Relaxed structures from a DFT study of the intrinsic stacking fault on (111) in a random zinc-blende ZnSe0.25S0.75 alloy

They can include metastable forms and reference structures, such as a clean host or a free molecule. Learned potentials proposed many of the starting structures, and made any amorphous part.

The alloy (54 S, 18 Se and 72 Zn atoms), relaxed in r2SCAN:
144
Lattice="11.5774 -6.6842 0 0 13.3684 0 -1.9296 1.114 18.9251" pbc="T T T"
Zn 5.759 5.575 0.328
Zn 3.765 8.854 0.324
Zn 0.098 2.183 0.439
Zn 3.883 2.23 0.414
Zn 7.708 2.316 0.435
Zn 1.934 5.564 0.437
Zn 9.66 5.58 0.374
Zn -0.014 8.905 0.389
Zn 7.712 8.853 0.383
Zn 1.934 12.237 0.422
Zn 5.728 -1.08 0.486
Zn 9.718 -1.069 0.48
S 9.697 5.564 2.728
S -0.027 8.895 2.734
Se 7.754 -4.416 2.804
S 1.921 -1.086 2.768
S 5.779 -1.072 2.821
S 9.671 -1.079 2.816
S 0.049 2.232 2.785
S 3.846 2.199 2.771
S 7.705 2.215 2.77
S 1.896 5.549 2.792
Se 5.769 5.527 2.767
Se 3.826 8.905 2.758
Zn 0.006 0.02 3.55
Zn 9.635 3.338 3.458
Zn 7.791 6.639 3.532
Zn 1.835 10.072 3.499
Zn 5.765 -3.268 3.621
Zn 9.765 -3.289 3.585
Zn 3.839 0 3.582
Zn 7.73 0.011 3.562
Zn 5.771 3.237 3.592
Zn 1.955 3.335 3.577
Zn 3.782 6.638 3.638
Zn 0.009 6.704 3.582
S 9.696 -3.312 5.925
S 3.865 0.026 5.93
S 7.706 -0.009 5.908
S 0.026 0.069 5.898
S 1.937 3.343 5.928
S 5.728 3.288 5.93
Se 9.636 3.311 5.891
S 0.002 6.649 5.93
Se 1.951 10.026 5.924
S 5.783 -3.316 5.952
S 3.836 6.652 5.969
Se 7.72 6.702 5.952
Zn 7.74 -2.233 6.631
Zn 9.719 -5.507 6.735
Zn 3.918 -2.157 6.749
Zn 9.646 1.016 6.727
Zn 1.954 1.131 6.714
Zn 5.796 1.089 6.73
Zn 3.847 4.436 6.731
Zn 7.621 4.395 6.694
Zn 0.03 4.451 6.728
Zn 1.906 7.722 6.741
Zn 5.711 7.84 6.729
Zn -0.006 11.246 6.669
S 9.672 -5.526 9.073
S 3.869 -2.199 9.089
Se 7.728 -2.226 9.069
S 1.957 1.14 9.064
S 5.779 1.105 9.078
S 9.645 1.071 9.069
S 0.037 4.449 9.078
S 3.828 4.45 9.077
Se 7.667 4.437 9.117
S 1.934 7.762 9.072
S 5.749 7.798 9.073
Se 0.035 11.161 9.085
Zn 0.031 2.228 9.848
Zn 3.878 2.241 9.848
Zn 9.643 5.649 9.848
Zn -0.005 8.837 9.81
Zn 3.836 8.935 9.795
Zn 5.748 -1.082 9.905
Zn 9.733 -1.111 9.891
Zn 2.006 -1.047 9.905
Zn 7.722 2.132 9.905
Zn 1.933 5.562 9.876
Zn 5.677 5.607 9.898
Zn 7.697 8.843 9.855
S 7.718 -4.447 12.193
S 1.965 -1.057 12.248
S 5.802 -1.084 12.244
S 9.656 -1.134 12.226
S 0.031 2.224 12.186
S 3.88 2.231 12.193
S 7.682 2.192 12.245
S 1.925 5.541 12.224
S 5.737 5.562 12.239
Se -0.023 8.876 12.246
Se 3.859 8.918 12.231
Se 9.643 5.594 12.274
Zn 9.672 -3.372 12.911
Zn 1.95 3.324 12.934
Zn 5.855 -3.295 13.005
Zn 3.885 0.034 13.009
Zn 7.74 -0.015 13.01
Zn 5.781 3.344 13
Zn 7.621 6.733 12.986
Zn 0.071 0.054 13.065
Zn 9.556 3.294 13.083
Zn 0.004 6.579 13.068
Zn 3.826 6.62 13.066
Zn 1.908 10.117 13.056
S 5.768 -3.322 15.345
Se 9.664 -3.341 15.349
S 3.868 0.007 15.343
S 7.724 0.021 15.35
Se 1.96 3.33 15.377
S 5.8 3.335 15.351
S 9.635 3.306 15.423
S -0.01 6.694 15.403
S 3.839 6.698 15.404
Se 7.697 6.675 15.414
S 1.902 10.033 15.386
S 0.045 13.338 15.409
Zn 3.844 -2.211 16.058
Zn 7.659 -2.186 16.108
Zn 5.788 1.114 16.089
Zn 1.908 7.806 16.147
Zn 9.728 -5.61 16.227
Zn 1.959 1.04 16.228
Zn 9.641 1.093 16.194
Zn 7.709 4.369 16.213
Zn 0.02 4.524 16.248
Zn 3.941 4.486 16.193
Zn 5.72 7.861 16.192
Zn -0.023 11.123 16.173
Se 7.767 -2.231 18.538
Se 5.79 1.141 18.537
S 9.683 1.118 18.549
S 3.859 4.466 18.533
S 1.894 7.766 18.495
S 5.779 7.771 18.531
S -0.048 11.148 18.523
Se 3.821 11.143 18.495
S 9.679 -5.588 18.567
S 1.907 1.12 18.572
S 0.04 4.465 18.585
S 7.718 4.464 18.558

The alloy (54 S, 18 Se and 72 Zn atoms), relaxed in r2SCAN:
144
Lattice="11.5774 -6.6842 0 0 13.3684 0 0 -2.2281 18.9246" pbc="T T T"
Zn 5.77 5.581 0.317
Zn 9.659 5.59 0.299
Zn 1.942 -1.134 0.43
Zn 0.098 2.177 0.445
Zn 3.888 2.233 0.42
Zn 11.57 2.233 0.39
Zn 7.714 2.324 0.357
Zn 1.93 5.557 0.397
Zn 3.762 8.87 0.423
Zn 5.728 -1.084 0.484
Zn 9.701 -1.08 0.454
Zn 7.707 8.839 0.494
S 1.904 5.552 2.739
Se 9.683 5.62 2.746
S 0.045 8.902 2.737
S 7.711 -4.429 2.827
S 1.966 -1.109 2.778
S 5.761 -1.14 2.818
S 9.645 -1.138 2.785
S 0.031 2.244 2.793
S 3.835 2.206 2.782
Se 7.706 2.193 2.787
Se 5.764 5.576 2.754
S 3.827 8.938 2.769
Zn 11.569 -0.007 3.472
Zn 9.725 3.32 3.524
Zn 3.766 6.729 3.501
Zn 5.761 -3.358 3.574
Zn 9.67 -3.35 3.556
Zn 7.708 -0.106 3.591
Zn 0.104 0.046 3.586
Zn 3.865 0 3.589
Zn 5.713 3.305 3.636
Zn 1.939 3.351 3.566
Zn 7.708 6.748 3.63
Zn 1.925 10.051 3.557
S 9.639 -3.356 5.904
S 5.796 -3.323 5.927
S 7.66 -0.053 5.931
S 0.044 0.028 5.924
S 3.861 0.001 5.936
Se 11.567 -0.03 5.901
S 1.928 3.303 5.92
Se 9.652 3.37 5.946
Se 3.881 6.681 5.927
S 1.955 10.098 5.903
S 5.763 3.311 5.967
S 7.718 6.705 5.957
Zn 9.671 -5.576 6.637
Zn 7.727 -2.255 6.724
Zn 3.887 -2.213 6.715
Zn 1.953 1.11 6.73
Zn 5.776 1.094 6.728
Zn 9.55 1.061 6.69
Zn -0.001 4.355 6.726
Zn 3.831 4.376 6.738
Zn 7.639 4.494 6.731
Zn 1.927 7.905 6.672
Zn 5.851 7.866 6.749
Zn 0.071 11.204 6.741
Se 9.658 -5.565 9.073
S 11.575 -2.271 9.069
S 3.887 -2.203 9.065
S 7.71 -2.236 9.073
S 1.964 1.108 9.08
S 5.756 1.107 9.076
Se 9.595 1.1 9.115
S 3.861 4.419 9.069
S 7.677 4.457 9.074
Se 1.963 7.821 9.088
S 5.8 7.827 9.089
S 0.022 11.187 9.076
Zn 1.961 -1.114 9.849
Zn 5.808 -1.103 9.847
Zn 11.571 2.309 9.849
Zn 1.925 5.496 9.81
Zn 5.762 5.593 9.794
Zn 7.677 -4.422 9.905
Zn 9.652 -1.208 9.902
Zn 0.086 2.234 9.894
Zn 3.862 2.22 9.876
Zn 7.604 2.266 9.898
Zn 9.624 5.503 9.856
Zn 3.936 8.979 9.905
S 7.732 -4.424 12.244
S 9.614 -1.152 12.243
S 1.958 -1.12 12.187
S 5.811 -1.118 12.192
S 0.013 2.21 12.229
S 3.856 2.198 12.224
S 7.665 2.221 12.238
Se 1.912 5.532 12.247
Se 5.788 5.576 12.229
S 9.646 5.583 12.193
S 3.894 8.967 12.249
Se 11.57 2.253 12.275
Zn 0.023 -0.028 12.91
Zn 3.88 -0.022 12.928
Zn 9.673 -3.359 13.011
Zn 5.813 -3.315 13.014
Zn 7.712 0.001 12.992
Zn 9.548 3.394 12.985
Zn 7.782 6.736 13.004
Zn 11.491 -0.048 13.077
Zn 1.938 3.238 13.075
Zn 5.754 3.28 13.066
Zn 3.841 6.775 13.062
Zn 2.002 10.078 13.065
S 5.793 -3.347 15.35
Se 0.01 0.008 15.349
S 7.728 -0.008 15.34
S 7.691 6.713 15.343
S 9.656 -3.329 15.352
Se 3.888 -0.015 15.37
Se 9.624 3.342 15.412
S 1.925 3.356 15.413
S 5.764 3.364 15.404
S -0.001 6.649 15.416
S 3.837 6.696 15.394
S 1.978 9.992 15.409
Zn 9.579 -5.536 16.125
Zn 7.715 -2.234 16.07
Zn 5.773 7.808 16.093
Zn 3.889 -2.302 16.232
Zn 11.568 -2.246 16.191
Zn 9.646 1.027 16.183
Zn 5.866 1.149 16.175
Zn 1.95 1.178 16.241
Zn 3.838 4.477 16.167
Zn 7.643 4.534 16.187
Zn 1.915 7.78 16.184
Zn 0.089 11.106 16.216
Se 7.711 -2.209 18.51
S 5.778 1.136 18.513
S 9.664 1.124 18.522
S 0.022 4.465 18.545
S 3.825 4.451 18.518
S 7.703 4.454 18.523
S 1.899 7.802 18.537
Se 5.755 7.78 18.541
Se 9.676 -5.6 18.561
S 3.841 -2.219 18.576
S 1.968 1.111 18.576
S 0.052 11.124 18.552

The alloy (54 S, 18 Se and 72 Zn atoms), relaxed in r2SCAN:
144
Lattice="11.5774 -6.6842 0 0 13.3684 0 1.9296 1.114 18.9245" pbc="T T T"
Zn 0.101 2.183 0.336
Zn 9.648 5.565 0.303
Zn 3.892 2.243 0.406
Zn 11.554 2.218 0.399
Zn 1.937 5.567 0.43
Zn 5.769 5.583 0.437
Zn 7.716 8.834 0.377
Zn 3.763 8.853 0.406
Zn 1.943 12.232 0.404
Zn 5.729 -1.067 0.466
Zn 9.713 -1.074 0.484
Zn 7.719 2.32 0.462
S 11.561 2.197 2.747
S 3.818 8.885 2.745
S 1.983 12.237 2.747
Se 11.629 -4.419 2.771
S 5.77 -1.073 2.799
S 9.653 -1.069 2.821
S 3.9 2.241 2.763
S 7.696 2.216 2.802
Se 9.635 5.525 2.752
S 1.942 5.595 2.782
S 5.75 5.554 2.792
Se 7.697 8.908 2.796
Zn 11.651 6.642 3.523
Zn 1.902 10.008 3.464
Zn 5.686 10.071 3.494
Zn 9.651 -3.267 3.618
Zn 3.856 0.037 3.561
Zn 7.707 0.004 3.578
Zn 11.599 0.007 3.57
Zn 9.642 3.239 3.588
Zn 5.796 3.343 3.585
Zn 2.044 3.397 3.583
Zn 7.647 6.627 3.639
Zn 3.851 6.691 3.575
S 7.729 0.024 5.93
S 11.571 -0.007 5.911
S 3.882 0.077 5.906
S 5.791 3.342 5.933
S 9.593 3.289 5.927
S 1.976 3.376 5.922
S 3.855 6.644 5.925
Se 11.577 6.708 5.945
Se 1.912 9.995 5.895
Se 5.807 10.024 5.924
S 9.651 -3.316 5.951
S 7.696 6.646 5.969
Zn 11.602 -2.231 6.636
Zn 7.779 -2.16 6.743
Zn 5.817 1.129 6.716
Zn 9.658 1.091 6.729
Zn 1.995 1.182 6.738
Zn 7.707 4.431 6.73
Zn 11.479 4.402 6.695
Zn 3.886 4.45 6.733
Zn 1.93 7.702 6.734
Zn 5.762 7.718 6.733
Zn 9.568 7.841 6.727
Zn 3.852 11.248 6.666
S 7.729 -2.202 9.085
Se 11.588 -2.223 9.072
S 5.816 1.137 9.066
S 9.64 1.106 9.077
S 1.95 1.162 9.075
S 3.892 4.448 9.082
S 7.685 4.446 9.077
Se 11.524 4.442 9.117
S 1.926 7.757 9.074
S 5.79 7.759 9.066
S 9.606 7.798 9.072
Se 3.891 11.164 9.083
Zn 7.736 2.237 9.849
Zn 3.856 8.84 9.808
Zn 7.69 8.933 9.792
Zn 1.923 12.336 9.848
Zn 11.552 -4.523 9.856
Zn 5.866 -1.051 9.905
Zn 9.605 -1.082 9.904
Zn 11.58 2.136 9.905
Zn 3.89 2.227 9.85
Zn 2.015 5.576 9.895
Zn 5.79 5.561 9.874
Zn 9.531 5.608 9.897
S 11.576 -4.444 12.194
S 5.829 -1.062 12.25
S 9.663 -1.084 12.243
S 3.893 2.223 12.189
S 7.741 2.225 12.193
S 11.542 2.198 12.245
S 5.782 5.54 12.222
S 1.943 5.555 12.23
S 9.592 5.563 12.238
Se 3.839 8.879 12.244
Se 7.717 8.915 12.229
Se 1.923 12.281 12.274
Zn 1.955 3.314 12.907
Zn 5.814 3.323 12.934
Zn 9.71 -3.295 13.004
Zn 7.747 0.029 13.014
Zn 11.601 -0.01 13.005
Zn 9.637 3.345 13
Zn 11.476 6.734 12.983
Zn 3.935 0.049 13.062
Zn 3.868 6.586 13.072
Zn 7.681 6.618 13.067
Zn 1.842 9.981 13.081
Zn 5.77 10.113 13.065
S 9.616 -3.324 15.343
S 11.583 0.028 15.344
Se 1.945 3.347 15.344
S 3.91 -0.041 15.405
S 7.73 0.001 15.35
Se 5.832 3.334 15.376
S 9.65 3.337 15.35
S 3.857 6.707 15.409
S 7.689 6.695 15.405
Se 11.547 6.673 15.409
S 1.923 9.99 15.421
S 5.762 10.027 15.397
Zn 7.696 -2.215 16.078
Zn 11.507 -2.181 16.089
Zn 9.648 1.117 16.089
Zn 5.819 1.043 16.22
Zn 2.013 1.067 16.199
Zn 11.567 4.36 16.196
Zn 3.889 4.53 16.224
Zn 7.805 4.497 16.219
Zn 1.922 7.778 16.197
Zn 5.775 7.808 16.183
Zn 9.563 7.858 16.186
Zn 3.841 11.115 16.187
Se 7.669 -2.231 18.519
Se 11.606 -2.227 18.514
S 1.965 1.078 18.534
Se 9.654 1.152 18.537
S 11.578 4.443 18.536
S 5.775 7.773 18.54
S 9.617 7.761 18.524
S 3.818 11.131 18.541
S 5.766 1.133 18.561
S 3.916 4.476 18.556
S 7.733 4.491 18.566
S 1.961 7.798 18.552

The alloy (54 S, 18 Se and 72 Zn atoms), relaxed in r2SCAN:
144
Lattice="11.5774 -6.6842 0 0 13.3684 0 0 -2.2281 18.9254" pbc="T T T"
Zn 7.718 4.437 0.308
Zn 5.783 7.719 0.334
Zn 9.647 7.702 0.339
Zn 3.78 -2.189 0.445
Zn 1.916 1.121 0.422
Zn 9.72 1.148 0.41
Zn 5.712 1.164 0.435
Zn 0.076 4.493 0.424
Zn 3.864 4.452 0.397
Zn 1.953 7.812 0.376
Zn 0.014 11.128 0.395
Zn 7.707 -2.218 0.496
S 9.656 1.095 2.747
Se 7.7 4.419 2.747
S 1.918 7.817 2.725
S 0.052 11.122 2.744
Se 9.681 -5.567 2.783
S 3.847 -2.196 2.791
S 7.716 -2.181 2.824
S 1.951 1.112 2.774
S 5.758 1.106 2.784
S 3.82 4.418 2.75
S 0.024 4.462 2.763
Se 5.767 7.825 2.762
Zn 9.731 3.304 3.495
Zn 3.781 6.632 3.494
Zn 0.011 6.684 3.467
Zn 9.66 -3.251 3.579
Zn 5.78 -3.25 3.599
Zn 0.09 -0.053 3.582
Zn 3.851 0.007 3.585
Zn 7.708 0.043 3.554
Zn 1.911 3.322 3.566
Zn 5.704 3.3 3.595
Zn 1.955 10.021 3.554
Zn 7.71 6.673 3.651
S 5.804 -3.301 5.947
S 9.636 -3.338 5.923
S 0.04 0.006 5.923
S 3.859 0 5.936
S 7.66 -0.014 5.906
Se 11.569 -0.031 5.902
S 1.917 3.289 5.922
S 5.759 3.315 5.94
Se 9.65 3.374 5.926
Se 3.888 6.663 5.924
S 1.966 10.086 5.905
S 7.717 6.699 5.975
Zn 9.674 -5.573 6.627
Zn 3.885 -2.209 6.727
Zn 7.731 -2.216 6.724
Zn 1.945 1.096 6.73
Zn 5.771 1.107 6.722
Zn 9.556 1.072 6.689
Zn 0.002 4.36 6.74
Zn 3.826 4.362 6.737
Zn 7.634 4.485 6.733
Zn 1.936 7.893 6.672
Zn 5.848 7.872 6.742
Zn 0.074 11.185 6.742
Se 9.659 -5.564 9.067
S 3.884 -2.202 9.075
S 7.711 -2.224 9.074
S 1.959 1.103 9.08
S 5.755 1.108 9.07
Se 9.598 1.101 9.111
S 0.001 4.414 9.08
S 3.862 4.412 9.066
S 7.677 4.451 9.072
Se 1.969 7.817 9.087
S 5.798 7.829 9.085
S 0.021 11.18 9.076
Zn 5.806 -1.098 9.85
Zn 11.576 2.304 9.849
Zn 1.931 5.494 9.814
Zn 5.762 5.593 9.786
Zn 7.677 -4.416 9.895
Zn 9.654 -1.203 9.906
Zn 1.955 -1.115 9.854
Zn 0.084 2.231 9.899
Zn 3.858 2.215 9.873
Zn 7.604 2.262 9.897
Zn 9.623 5.503 9.851
Zn 3.938 8.978 9.911
S 7.732 -4.419 12.237
S 1.955 -1.119 12.192
S 5.811 -1.111 12.194
S 9.615 -1.145 12.247
S 0.01 2.21 12.234
S 3.853 2.196 12.22
S 7.666 2.22 12.236
Se 5.787 5.575 12.223
S 9.645 5.583 12.189
Se 11.573 2.251 12.273
Se 1.914 5.532 12.25
S 3.896 8.967 12.254
Zn 0.019 -0.029 12.917
Zn 3.878 -0.021 12.934
Zn 9.67 -3.353 13.009
Zn 5.815 -3.308 13.011
Zn 7.712 0.004 13.002
Zn 9.551 3.392 12.979
Zn 7.781 6.737 12.995
Zn 11.494 -0.047 13.082
Zn 1.938 3.237 13.074
Zn 5.753 3.277 13.058
Zn 3.844 6.773 13.066
Zn 2.001 10.078 13.067
S 5.793 -3.334 15.347
S 9.653 -3.315 15.35
S 7.688 6.708 15.334
Se 0.001 0.001 15.357
Se 3.883 -0.013 15.375
S 7.73 -0.002 15.352
Se 9.627 3.329 15.405
S 1.927 3.353 15.411
S 5.763 3.351 15.396
S 0.005 6.65 15.421
S 3.842 6.685 15.397
S 1.974 9.99 15.411
Zn 9.568 -5.521 16.103
Zn 7.713 -2.225 16.08
Zn 5.775 7.82 16.071
Zn 3.881 -2.3 16.226
Zn 11.575 -2.246 16.186
Zn 9.654 1.022 16.196
Zn 5.862 1.144 16.187
Zn 1.94 1.178 16.238
Zn 3.846 4.461 16.164
Zn 7.645 4.517 16.159
Zn 1.925 7.778 16.182
Zn 0.079 11.093 16.216
Se 9.665 -5.571 18.53
Se 7.71 -2.185 18.521
S 5.776 1.126 18.524
S 9.673 1.116 18.534
S 3.839 4.427 18.513
S 7.706 4.426 18.488
S 0.035 4.466 18.535
S 1.919 7.797 18.531
Se 5.752 7.804 18.509
S 3.828 -2.217 18.566
S 1.95 1.11 18.569
S 0.034 11.109 18.55

The alloy (54 S, 18 Se and 72 Zn atoms), relaxed in r2SCAN:
144
Lattice="11.5774 -6.6842 0 0 13.3684 0 1.9296 1.114 18.9246" pbc="T T T"
Zn 7.724 4.433 0.327
Zn 5.773 7.702 0.341
Zn 9.638 7.706 0.316
Zn 1.92 1.128 0.397
Zn 5.718 1.168 0.435
Zn 9.729 1.151 0.443
Zn 11.575 4.436 0.385
Zn 3.868 4.461 0.414
Zn 1.952 7.792 0.385
Zn 3.777 11.186 0.411
Zn 7.717 -2.21 0.476
Zn 0.075 4.503 0.452
S 1.956 1.124 2.745
S 11.6 4.421 2.731
S 1.92 7.773 2.735
S 3.836 11.187 2.749
S 7.729 -2.16 2.8
S 11.598 -2.204 2.797
S 5.773 1.114 2.784
S 9.677 1.101 2.786
S 3.831 4.433 2.77
Se 7.717 4.413 2.771
Se 5.748 7.791 2.772
Se 9.659 7.813 2.754
Zn 11.658 6.636 3.489
Zn 1.949 9.998 3.46
Zn 5.782 10.119 3.49
Zn 9.649 -3.256 3.579
Zn 3.854 0.021 3.556
Zn 11.591 0.01 3.567
Zn 7.722 0.052 3.569
Zn 1.921 3.326 3.556
Zn 5.709 3.304 3.607
Zn 9.724 3.296 3.587
Zn 3.772 6.626 3.598
Zn 7.717 6.674 3.661
S 9.647 -3.313 5.925
S 7.735 0.042 5.926
S 11.566 -0.008 5.913
S 3.888 0.068 5.906
S 9.606 3.307 5.927
S 1.95 3.352 5.905
S 3.835 6.625 5.944
Se 11.58 6.705 5.922
Se 1.926 9.985 5.897
Se 5.829 10.029 5.922
S 5.775 3.338 5.952
S 7.704 6.659 5.986
Zn 11.592 -2.235 6.632
Zn 7.792 -2.146 6.742
Zn 5.816 1.125 6.726
Zn 9.663 1.107 6.729
Zn 1.994 1.166 6.736
Zn 3.857 4.429 6.737
Zn 7.705 4.435 6.72
Zn 11.497 4.407 6.698
Zn 1.92 7.697 6.749
Zn 5.753 7.717 6.723
Zn 9.581 7.85 6.729
Zn 3.864 11.239 6.665
S 7.735 -2.196 9.083
Se 11.586 -2.224 9.068
S 5.817 1.136 9.074
S 9.64 1.113 9.078
S 1.951 1.157 9.072
S 3.883 4.441 9.084
S 7.684 4.448 9.071
Se 11.53 4.445 9.117
S 1.924 7.756 9.086
S 5.788 7.759 9.059
S 9.612 7.803 9.07
Se 3.899 11.159 9.082
Zn 3.858 8.837 9.813
Zn 7.691 8.935 9.783
Zn 1.931 12.333 9.848
Zn 11.557 -4.522 9.858
Zn 5.87 -1.053 9.908
Zn 9.608 -1.076 9.904
Zn 11.58 2.14 9.91
Zn 3.887 2.222 9.854
Zn 7.736 2.242 9.853
Zn 2.01 5.572 9.901
Zn 5.786 5.56 9.865
Zn 9.532 5.609 9.889
S 11.577 -4.445 12.194
S 9.662 -1.08 12.243
S 3.887 2.22 12.192
S 7.738 2.23 12.197
S 11.541 2.198 12.25
S 1.937 5.55 12.235
S 5.779 5.539 12.214
S 9.593 5.563 12.23
Se 3.842 8.875 12.249
Se 7.717 8.916 12.22
S 5.828 -1.062 12.253
Se 1.927 12.277 12.272
Zn 1.952 3.311 12.919
Zn 5.806 3.325 12.933
Zn 9.711 -3.293 12.998
Zn 7.745 0.032 13.014
Zn 11.599 -0.01 13.011
Zn 9.637 3.349 13.001
Zn 11.48 6.731 12.978
Zn 3.933 0.048 13.067
Zn 3.864 6.579 13.072
Zn 7.68 6.618 13.054
Zn 1.844 9.979 13.082
Zn 5.774 10.114 13.065
S 9.623 -3.32 15.337
S 11.583 0.03 15.35
S 3.907 -0.04 15.411
S 7.728 0.007 15.35
Se 1.937 3.343 15.358
Se 5.811 3.337 15.376
S 9.654 3.345 15.352
S 3.853 6.699 15.409
S 7.691 6.694 15.392
Se 11.556 6.669 15.404
S 1.932 9.991 15.421
S 5.773 10.03 15.397
Zn 7.709 -2.21 16.075
Zn 11.505 -2.177 16.099
Zn 9.646 1.124 16.081
Zn 5.815 1.047 16.214
Zn 2.01 1.064 16.212
Zn 11.58 4.362 16.195
Zn 3.869 4.528 16.245
Zn 7.79 4.491 16.194
Zn 1.925 7.782 16.192
Zn 5.774 7.804 16.157
Zn 9.572 7.856 16.158
Zn 3.853 11.115 16.184
Se 7.687 -2.233 18.513
Se 11.607 -2.224 18.525
S 1.962 1.08 18.545
S 5.765 1.134 18.55
Se 9.649 1.169 18.523
S 11.594 4.448 18.532
S 7.705 4.475 18.534
S 1.959 7.808 18.542
S 5.765 7.766 18.505
S 9.629 7.76 18.487
S 3.841 11.126 18.533
S 3.879 4.467 18.578

The alloy (54 S, 18 Se and 72 Zn atoms), relaxed in r2SCAN:
144
Lattice="11.5774 -6.6842 0 0 13.3684 0 -1.9296 1.114 18.9242" pbc="T T T"
Zn 7.718 4.43 0.296
Zn 5.766 7.716 0.336
Zn 9.653 7.707 0.309
Zn 3.786 -2.186 0.423
Zn 1.918 1.124 0.422
Zn 9.731 1.141 0.422
Zn 5.714 1.165 0.43
Zn 0.078 4.502 0.448
Zn 3.863 4.461 0.415
Zn 1.95 7.793 0.393
Zn 0.009 11.132 0.386
Zn 7.71 -2.218 0.504
Se 9.695 -5.555 2.746
Se 7.703 4.401 2.731
S 1.911 7.778 2.745
S 0.047 11.132 2.734
S 3.851 -2.186 2.762
S 7.716 -2.181 2.834
S 1.956 1.121 2.776
S 5.764 1.105 2.778
S 9.68 1.078 2.761
S 3.817 4.436 2.773
S 0.027 4.48 2.791
Se 5.728 7.817 2.766
Zn 9.736 3.292 3.487
Zn 1.961 10.003 3.47
Zn 5.767 -3.251 3.586
Zn 9.667 -3.257 3.578
Zn 0.088 -0.04 3.576
Zn 3.855 0.009 3.578
Zn 7.718 0.053 3.555
Zn 1.913 3.328 3.579
Zn 5.696 3.297 3.586
Zn 3.77 6.631 3.599
Zn 0.011 6.684 3.577
Zn 7.716 6.681 3.553
S 5.784 -3.312 5.929
S 9.674 -3.31 5.921
S 3.875 0.027 5.931
S 7.705 0.009 5.907
S 0.046 0.056 5.919
S 1.925 3.336 5.933
S 5.715 3.307 5.927
Se 9.651 3.309 5.915
S -0.006 6.64 5.929
S 3.828 6.649 5.943
Se 1.978 10.009 5.907
Se 7.706 6.717 5.969
Zn 7.728 -2.221 6.63
Zn 9.724 -5.51 6.726
Zn 3.927 -2.157 6.749
Zn 9.648 1.014 6.742
Zn 1.966 1.128 6.728
Zn 5.796 1.107 6.729
Zn 0.015 4.443 6.727
Zn 3.831 4.443 6.731
Zn 7.621 4.4 6.684
Zn 1.904 7.712 6.736
Zn 5.69 7.849 6.727
Zn 0.024 11.229 6.675
S 9.672 -5.526 9.066
S 3.872 -2.197 9.088
Se 7.723 -2.222 9.067
S 1.961 1.14 9.076
S 5.78 1.114 9.078
S 9.644 1.069 9.081
S 0.029 4.445 9.078
Se 7.666 4.44 9.109
S 3.822 4.452 9.076
S 1.931 7.758 9.066
S 5.741 7.803 9.07
Se 0.045 11.156 9.089
Zn 9.647 5.648 9.837
Zn -0.002 8.833 9.815
Zn 7.695 8.844 9.847
Zn 3.829 8.937 9.794
Zn 5.747 -1.075 9.904
Zn 9.729 -1.114 9.897
Zn 2.011 -1.048 9.912
Zn 7.722 2.138 9.908
Zn 0.028 2.226 9.851
Zn 3.879 2.245 9.855
Zn 1.925 5.56 9.873
Zn 5.674 5.61 9.89
S 7.718 -4.446 12.186
S 5.803 -1.079 12.243
S 9.657 -1.135 12.232
S 0.027 2.22 12.19
S 3.881 2.231 12.199
S 7.684 2.198 12.248
S 1.922 5.538 12.22
S 5.736 5.563 12.232
Se 3.859 8.917 12.228
S 1.971 -1.061 12.255
Se 9.645 5.593 12.264
Se -0.015 8.873 12.251
Zn 9.669 -3.373 12.917
Zn 1.946 3.322 12.933
Zn 5.855 -3.292 12.997
Zn 3.887 0.034 13.016
Zn 7.742 -0.01 13.009
Zn 5.782 3.348 13.003
Zn 7.622 6.732 12.976
Zn 0.073 0.047 13.063
Zn 9.565 3.296 13.079
Zn 0.006 6.577 13.074
Zn 3.823 6.617 13.057
Zn 1.914 10.114 13.068
S 5.764 -3.318 15.336
S 7.723 0.031 15.349
Se 9.65 -3.339 15.357
S 3.865 0.009 15.351
Se 1.947 3.332 15.375
S 5.796 3.343 15.355
S 9.653 3.308 15.419
S -0.005 6.694 15.41
S 3.832 6.694 15.395
Se 7.696 6.671 15.403
S 1.913 10.029 15.4
S 0.047 13.326 15.407
Zn 3.85 -2.207 16.07
Zn 7.642 -2.173 16.104
Zn 5.785 1.12 16.084
Zn 9.73 -5.619 16.205
Zn 1.95 1.045 16.22
Zn 9.645 1.098 16.185
Zn 7.724 4.363 16.193
Zn 0.008 4.523 16.248
Zn 3.926 4.488 16.187
Zn 1.914 7.802 16.159
Zn 5.713 7.859 16.16
Zn -0.006 11.115 16.188
Se 7.742 -2.219 18.53
S 9.684 1.121 18.534
Se 5.786 1.158 18.527
S 7.744 4.449 18.531
S 3.837 4.47 18.525
S 1.904 7.766 18.507
S 5.771 7.769 18.489
S -0.012 11.127 18.539
Se 3.83 11.142 18.507
S -1.889 14.452 18.537
S 1.899 1.13 18.557
S 0.02 4.459 18.582
